Relaxed structures from a DFT study of one Li atom on free-standing monolayer 1H-WSe2 with a vacancy of one W and all its six Se neighbours

They can include metastable forms and reference structures, such as a clean host or a free molecule. Learned potentials proposed many of the starting structures, and made any amorphous part.

A slab (LiSe48W26, net moment 1 μB), relaxed in r2SCAN+rVV10:
75
Lattice="14.8463 8.5715 0 -14.8463 8.5715 0 0 0 17" pbc="T T F"
Se -8.176 4.725 6.85
Se -1.571 4.736 6.811
Se 1.57 4.737 6.811
Se 8.173 4.723 6.847
Se -9.955 7.564 6.807
Se 9.95 7.564 6.803
Se -3.322 13.408 6.803
Se 3.318 13.412 6.807
Se -2.886 1.665 6.905
Se 2.881 1.664 6.907
Se -4.842 4.657 6.869
Se 4.842 4.657 6.872
Se -6.594 7.586 6.857
Se -3.271 7.638 6.857
Se 3.268 7.639 6.858
Se 6.591 7.588 6.855
Se 0 7.699 6.852
Se -8.385 10.438 6.874
Se 8.382 10.438 6.872
Se -4.98 10.485 6.851
Se 4.977 10.488 6.853
Se -1.617 10.617 6.865
Se 1.615 10.62 6.864
Se 0 13.808 6.895
W 4.731 2.73 8.515
W -1.289 2.952 8.507
W 1.288 2.953 8.508
W -9.858 5.693 8.508
W -6.522 5.661 8.512
W -3.24 5.696 8.509
W 3.237 5.696 8.509
W 6.524 5.665 8.511
W 9.856 5.692 8.505
W -0.001 5.76 8.511
W -11.64 8.21 8.506
W 11.636 8.21 8.501
W -8.295 8.527 8.508
W 8.292 8.527 8.506
W -4.947 8.572 8.511
W 4.945 8.573 8.511
W -1.636 8.662 8.512
W 1.635 8.667 8.513
W 10.112 11.303 8.514
W -6.67 11.396 8.511
W 6.67 11.397 8.512
W -3.319 11.484 8.505
W 3.316 11.485 8.507
W -0.001 11.672 8.511
W -1.914 14.549 8.492
W 1.911 14.553 8.497
Li 0.006 0.019 9.641
Se -12.012 10.206 10.122
Se 12.012 10.204 10.12
Se -0.002 13.881 10.117
Se -8.18 4.726 10.171
Se -4.839 4.659 10.157
Se -1.578 4.732 10.196
Se 1.576 4.733 10.197
Se 4.841 4.661 10.155
Se 8.179 4.726 10.17
Se -9.958 7.569 10.197
Se -6.596 7.588 10.164
Se -3.272 7.637 10.165
Se 3.27 7.638 10.164
Se 6.594 7.59 10.165
Se 9.957 7.567 10.194
Se 0 7.699 10.174
Se -8.382 10.434 10.152
Se 8.381 10.432 10.153
Se -4.975 10.488 10.167
Se 4.974 10.489 10.168
Se -1.622 10.624 10.158
Se 1.618 10.626 10.16
Se -3.312 13.414 10.188
Se 3.309 13.413 10.19

A slab (LiSe48W26, net moment 1 μB), relaxed in r2SCAN+rVV10:
75
Lattice="14.8463 8.5715 0 -14.8463 8.5715 0 0 0 17" pbc="T T F"
Se -1.601 4.737 6.798
Se 1.599 4.737 6.798
Se -9.962 7.566 6.811
Se 9.96 7.567 6.812
Se -0.001 7.684 6.849
Se -3.319 13.414 6.805
Se 3.317 13.416 6.806
Se -8.188 4.729 6.856
Se -4.862 4.672 6.873
Se 4.861 4.671 6.872
Se 8.186 4.728 6.857
Se -6.603 7.597 6.855
Se -3.282 7.642 6.851
Se 3.28 7.641 6.851
Se 6.601 7.596 6.855
Se -11.929 10.244 6.908
Se 11.926 10.244 6.909
Se -8.372 10.442 6.868
Se 8.37 10.442 6.868
Se -4.973 10.493 6.856
Se 4.971 10.493 6.856
Se -1.611 10.614 6.871
Se 1.61 10.614 6.871
Se -0.001 13.818 6.907
W -1.345 2.949 8.49
W 1.343 2.95 8.49
W -9.869 5.699 8.513
W -6.536 5.678 8.513
W -3.239 5.7 8.503
W -0.001 5.724 8.496
W 3.237 5.699 8.503
W 6.534 5.678 8.513
W 9.868 5.699 8.513
W -11.641 8.213 8.511
W 11.64 8.212 8.511
W -8.3 8.536 8.511
W 8.297 8.536 8.511
W -4.952 8.574 8.511
W -1.648 8.649 8.507
W 1.647 8.649 8.507
W 4.95 8.573 8.511
W -10.091 11.31 8.51
W 10.088 11.311 8.51
W -6.67 11.394 8.514
W 6.668 11.395 8.515
W -3.309 11.494 8.507
W 3.308 11.494 8.507
W 0 11.677 8.516
W -1.92 14.539 8.508
W 1.916 14.539 8.508
Li 0.003 17.009 9.613
Se -2.87 1.659 10.112
Se 2.868 1.659 10.113
Se -0.002 13.872 10.123
Se -8.186 4.729 10.173
Se -4.852 4.673 10.151
Se -1.587 4.726 10.19
Se 1.585 4.726 10.191
Se 4.85 4.672 10.151
Se 8.185 4.729 10.172
Se -9.962 7.575 10.202
Se -6.602 7.598 10.168
Se -3.278 7.635 10.164
Se 3.276 7.634 10.164
Se 6.599 7.598 10.168
Se 9.959 7.576 10.202
Se -0.001 7.673 10.155
Se -8.376 10.44 10.158
Se 8.374 10.44 10.158
Se -4.969 10.492 10.166
Se 4.967 10.492 10.166
Se -1.615 10.609 10.151
Se 1.615 10.609 10.151
Se -3.311 13.407 10.202
Se 3.309 13.408 10.201
